Relaxed point defects in Cd4ZnS5 (R3m)

Each is one defect in a periodic cell, named by the atoms that it adds and removes. Nearby atoms may have rearranged, and its site needn't be the most stable one. Unless it was free, the lattice is the bulk crystal's, which may come from another functional.

One Zn vacancy (Cd64S80Zn15, charge -2), relaxed in r2SCAN:
159
Lattice="-8.156 -14.1267 0 8.156 -14.1267 0 0 -9.4178 16.7909" pbc="T T T"
Cd 0 -28.252 0.005
Cd -4.078 -14.12 0.013
Cd 4.08 -14.122 0.014
Cd -6.115 -10.598 0.014
Cd -2.034 -10.592 0.041
Cd 2.034 -10.591 0.04
Cd 6.112 -10.597 0.014
Cd 0 -7.068 0.041
Cd -2.033 -3.533 0.014
Cd 2.035 -3.531 0.013
S 0.001 -28.252 2.54
S -2.052 -24.725 2.545
S 2.045 -24.724 2.544
S -4.075 -21.185 2.505
S -0.002 -21.193 2.524
S 4.075 -21.19 2.506
S -6.122 -17.662 2.543
S -2.039 -17.652 2.524
S 2.046 -17.659 2.524
S 6.129 -17.666 2.545
S -4.075 -14.112 2.543
S 0.004 -14.128 2.506
S 4.078 -14.118 2.544
S -2.021 -10.583 2.556
S 2.02 -10.584 2.556
S 0.001 -7.084 2.556
Cd 0.001 -18.834 3.448
Cd -0.003 -25.89 3.473
Cd -2.055 -22.358 3.466
Cd 2.049 -22.356 3.465
Cd 4.081 -18.852 3.466
Cd -4.073 -18.846 3.463
Cd -6.109 -15.303 3.471
Cd -2.024 -15.29 3.464
Cd 2.027 -15.298 3.464
Cd 6.113 -15.308 3.472
Cd -4.055 -11.751 3.504
Cd -0.001 -11.78 3.548
Cd 4.049 -11.758 3.504
Cd -2.048 -8.233 3.549
Cd 2.05 -8.232 3.547
Cd 0.005 -4.738 3.503
S -0.002 -25.901 6.012
S -1.988 -22.353 6.001
S 1.983 -22.349 6.001
S -4.029 -18.797 6
S 0.002 -18.833 5.993
S 4.044 -18.8 6.002
S -2.049 -15.356 5.999
S 2.053 -15.361 6
S -6.114 -15.303 6.01
S 6.121 -15.308 6.011
S -0.001 -11.988 6.002
S -4.075 -11.768 6.031
S 4.072 -11.777 6.03
S -2.224 -8.134 6.002
S 2.227 -8.132 6.001
S 0.007 -4.715 6.03
Zn 2.065 -27.06 6.65
Zn -4.073 -23.473 6.645
Zn 4.064 -23.458 6.645
Zn -6.027 -20.044 6.644
Zn -2.022 -20.009 6.647
Zn 2.031 -20.004 6.646
Zn 6.055 -20.047 6.646
Zn 0.001 -16.49 6.648
Zn -1.978 -12.992 6.646
Zn 1.969 -13.005 6.646
Zn 0.007 -30.641 6.651
Zn -2.067 -27.066 6.65
Zn -0.004 -23.535 6.654
Zn -4.063 -16.482 6.653
Zn 4.074 -16.489 6.655
S 0.001 -9.417 8.758
S 0.005 -30.607 8.982
S -2.039 -27.079 8.981
S 2.037 -27.074 8.981
S -4.075 -23.566 8.984
S -0.001 -23.555 8.987
S 4.074 -23.557 8.985
S -6.122 -20.002 8.984
S -2.039 -20.016 8.977
S 2.045 -20.013 8.976
S 6.136 -20.001 8.986
S -4.085 -16.474 8.986
S -0.001 -16.478 8.978
S 4.09 -16.477 8.987
S -2.057 -12.941 8.986
S 2.052 -12.949 8.985
Cd -1.925 -10.523 9.797
Cd 1.921 -10.532 9.796
Cd 0.007 -7.196 9.797
Cd 0 -28.253 9.864
Cd -2.051 -24.724 9.886
Cd 2.052 -24.717 9.886
Cd -4.098 -21.21 9.856
Cd 0.004 -21.194 9.874
Cd 4.108 -21.199 9.855
Cd -6.118 -17.67 9.886
Cd -2.044 -17.657 9.875
Cd 2.043 -17.653 9.874
Cd 6.127 -17.668 9.886
Cd -4.074 -14.113 9.887
Cd -0.006 -14.097 9.857
Cd 4.07 -14.117 9.887
S 0.001 -28.253 12.402
S -2.04 -24.724 12.427
S 2.041 -24.721 12.426
S -4.08 -21.195 12.408
S 0.002 -21.19 12.417
S 4.085 -21.19 12.407
S -6.117 -17.66 12.426
S -2.039 -17.659 12.418
S 2.039 -17.657 12.418
S 6.12 -17.658 12.427
S -4.079 -14.124 12.427
S -0.003 -14.121 12.408
S 4.077 -14.125 12.427
S -2.04 -10.593 12.378
S 2.039 -10.596 12.377
S 0.002 -7.063 12.377
Cd 0.001 -32.984 13.329
Cd -2.037 -29.427 13.327
Cd 2.036 -29.429 13.328
Cd -4.097 -25.887 13.329
Cd 0.002 -25.9 13.328
Cd 4.097 -25.886 13.329
Cd -6.132 -22.377 13.314
Cd -2.044 -22.362 13.337
Cd 2.05 -22.359 13.337
Cd 6.135 -22.374 13.315
Cd -4.078 -18.846 13.337
Cd 0 -18.835 13.347
Cd 4.078 -18.841 13.337
Cd -2.033 -15.3 13.337
Cd 2.028 -15.297 13.337
Cd -0.001 -11.751 13.314
S -0.001 -32.971 15.87
S -2.034 -29.427 15.859
S 2.034 -29.43 15.859
S -4.084 -25.894 15.87
S 0.002 -25.905 15.86
S 4.087 -25.896 15.87
S -6.116 -22.368 15.862
S -2.04 -22.359 15.871
S 2.044 -22.359 15.871
S 6.118 -22.367 15.862
S -4.072 -18.844 15.871
S 0 -18.836 15.878
S 4.072 -18.841 15.871
S -2.031 -15.307 15.871
S 2.029 -15.305 15.871
S 0 -11.772 15.862
Cd -0.001 -30.612 16.789
Cd -2.042 -27.072 16.789
Cd 2.044 -27.075 16.789
Cd 0.002 -23.547 16.781
Cd -4.081 -16.48 16.781
Cd 4.081 -16.477 16.78

One Cd vacancy (Cd63S80Zn16, charge -2), relaxed in r2SCAN:
159
Lattice="-8.156 -14.1267 0 8.156 -14.1267 0 0 -9.4178 16.7909" pbc="T T T"
Cd 0.001 -28.253 0.012
Cd -2.033 -24.715 0
Cd 2.037 -24.715 0
Cd -6.108 -17.659 0
Cd 6.11 -17.658 -0.001
Cd -4.073 -14.134 -0.001
Cd 4.075 -14.134 -0.001
Cd -2.042 -10.598 -0.001
Cd 0.001 -7.059 -0.002
S 0.002 -28.254 2.54
S -2.035 -24.724 2.533
S 2.04 -24.725 2.534
S -4.076 -21.191 2.53
S 0.002 -21.191 2.525
S 4.08 -21.191 2.529
S -6.117 -17.657 2.533
S -2.038 -17.658 2.525
S 2.041 -17.658 2.523
S 6.12 -17.656 2.533
S -4.079 -14.127 2.533
S 0.002 -14.127 2.529
S 4.083 -14.127 2.533
S -2.042 -10.599 2.538
S 2.047 -10.598 2.537
S 0.001 -7.059 2.537
Cd 0.002 -25.901 3.503
Cd -2.036 -22.369 3.465
Cd 2.039 -22.369 3.466
Cd -4.078 -18.833 3.465
Cd 0.001 -18.835 3.455
Cd 4.08 -18.833 3.464
Cd -6.117 -15.302 3.503
Cd -2.04 -15.303 3.465
Cd 2.043 -15.303 3.465
Cd 6.121 -15.302 3.503
Cd -4.082 -11.776 3.491
Cd 0.002 -11.772 3.467
Cd 4.087 -11.776 3.49
Cd -2.038 -8.24 3.468
Cd 2.041 -8.24 3.467
Cd 0.001 -4.701 3.491
S 0.002 -25.886 6.02
S -2.041 -22.364 6.005
S 2.043 -22.366 6.005
S -4.075 -18.84 6.005
S 0.003 -18.837 5.999
S 4.08 -18.841 6.004
S -6.102 -15.312 6.02
S -2.03 -15.304 6.004
S 2.039 -15.303 6.004
S 6.109 -15.311 6.02
S -4.065 -11.767 6.023
S 0.002 -11.772 6.009
S 4.071 -11.766 6.022
S -2.035 -8.244 6.01
S 2.039 -8.243 6.009
S 0.003 -4.724 6.022
Zn -4.076 -23.551 6.678
Zn 0.001 -23.558 6.68
Zn 4.08 -23.551 6.679
Zn -6.119 -20.012 6.678
Zn -2.039 -20.015 6.662
Zn 2.046 -20.016 6.662
Zn 6.125 -20.012 6.678
Zn -4.085 -16.475 6.68
Zn 0.005 -16.478 6.661
Zn 4.094 -16.476 6.678
Zn -2.04 -12.948 6.679
Zn 2.049 -12.947 6.677
Zn 0.004 -9.42 6.668
Zn 0.003 -30.605 6.788
Zn -2.033 -27.078 6.788
Zn 2.04 -27.078 6.787
S 0.004 -30.384 9.034
S -1.834 -27.193 9.033
S 1.839 -27.192 9.033
S -4.051 -23.558 8.994
S 0 -23.555 8.989
S 4.052 -23.558 8.995
S -6.111 -19.987 8.994
S -2.034 -20.012 8.982
S 2.037 -20.013 8.982
S 6.115 -19.988 8.994
S -4.082 -16.477 8.989
S 0.004 -16.485 8.981
S 4.09 -16.479 8.988
S -2.059 -12.967 8.995
S 2.067 -12.968 8.994
S 0.002 -9.419 8.988
Cd -2.018 -24.877 9.834
Cd 2.016 -24.877 9.836
Cd -6.233 -17.565 9.835
Cd 6.242 -17.565 9.835
Cd -4.22 -14.067 9.833
Cd 4.227 -14.071 9.834
Cd -4.082 -21.195 9.88
Cd 0.001 -21.217 9.881
Cd 4.086 -21.196 9.88
Cd -2.057 -17.645 9.88
Cd 2.065 -17.646 9.88
Cd 0.004 -14.118 9.88
Cd -2.055 -10.604 9.876
Cd 2.056 -10.606 9.876
Cd 0.002 -7.044 9.876
S 0.001 -28.254 12.231
S -2.026 -24.729 12.403
S 2.026 -24.729 12.404
S -4.073 -21.188 12.422
S 0.001 -21.188 12.423
S 4.075 -21.188 12.422
S -2.033 -17.66 12.422
S 2.038 -17.661 12.422
S -6.113 -17.644 12.404
S 6.118 -17.645 12.404
S -4.089 -14.136 12.402
S 0.002 -14.132 12.421
S 4.093 -14.138 12.403
S -2.044 -10.599 12.42
S 2.045 -10.599 12.419
S 0.002 -7.057 12.42
Cd 0.002 -32.926 13.309
Cd -1.926 -29.367 13.275
Cd 1.93 -29.365 13.271
Cd -0.001 -26.026 13.272
Cd -4.048 -25.918 13.308
Cd 4.048 -25.917 13.308
Cd -6.115 -22.367 13.33
Cd -2.036 -22.397 13.317
Cd 2.038 -22.396 13.317
Cd 6.118 -22.366 13.33
Cd -4.099 -18.818 13.318
Cd 0.002 -18.836 13.333
Cd 4.104 -18.818 13.317
Cd -2.064 -15.291 13.317
Cd 2.067 -15.291 13.317
Cd 0 -11.773 13.33
S -2.038 -29.432 15.849
S 2.041 -29.432 15.847
S 0.001 -25.9 15.848
S 0.002 -32.958 15.862
S -4.073 -25.903 15.861
S 4.074 -25.903 15.861
S -6.115 -22.368 15.871
S -2.037 -22.368 15.866
S 2.04 -22.368 15.866
S 6.118 -22.368 15.872
S -4.075 -18.837 15.867
S 0.002 -18.837 15.877
S 4.079 -18.837 15.866
S -2.037 -15.306 15.866
S 2.04 -15.306 15.866
S 0.001 -11.774 15.872
Cd -4.065 -30.601 16.778
Cd 0.002 -30.59 16.77
Cd 4.067 -30.601 16.777
Cd -2.023 -27.085 16.77
Cd 2.024 -27.085 16.768
Cd 0.001 -23.559 16.777
Cd 2.045 -20.016 16.789
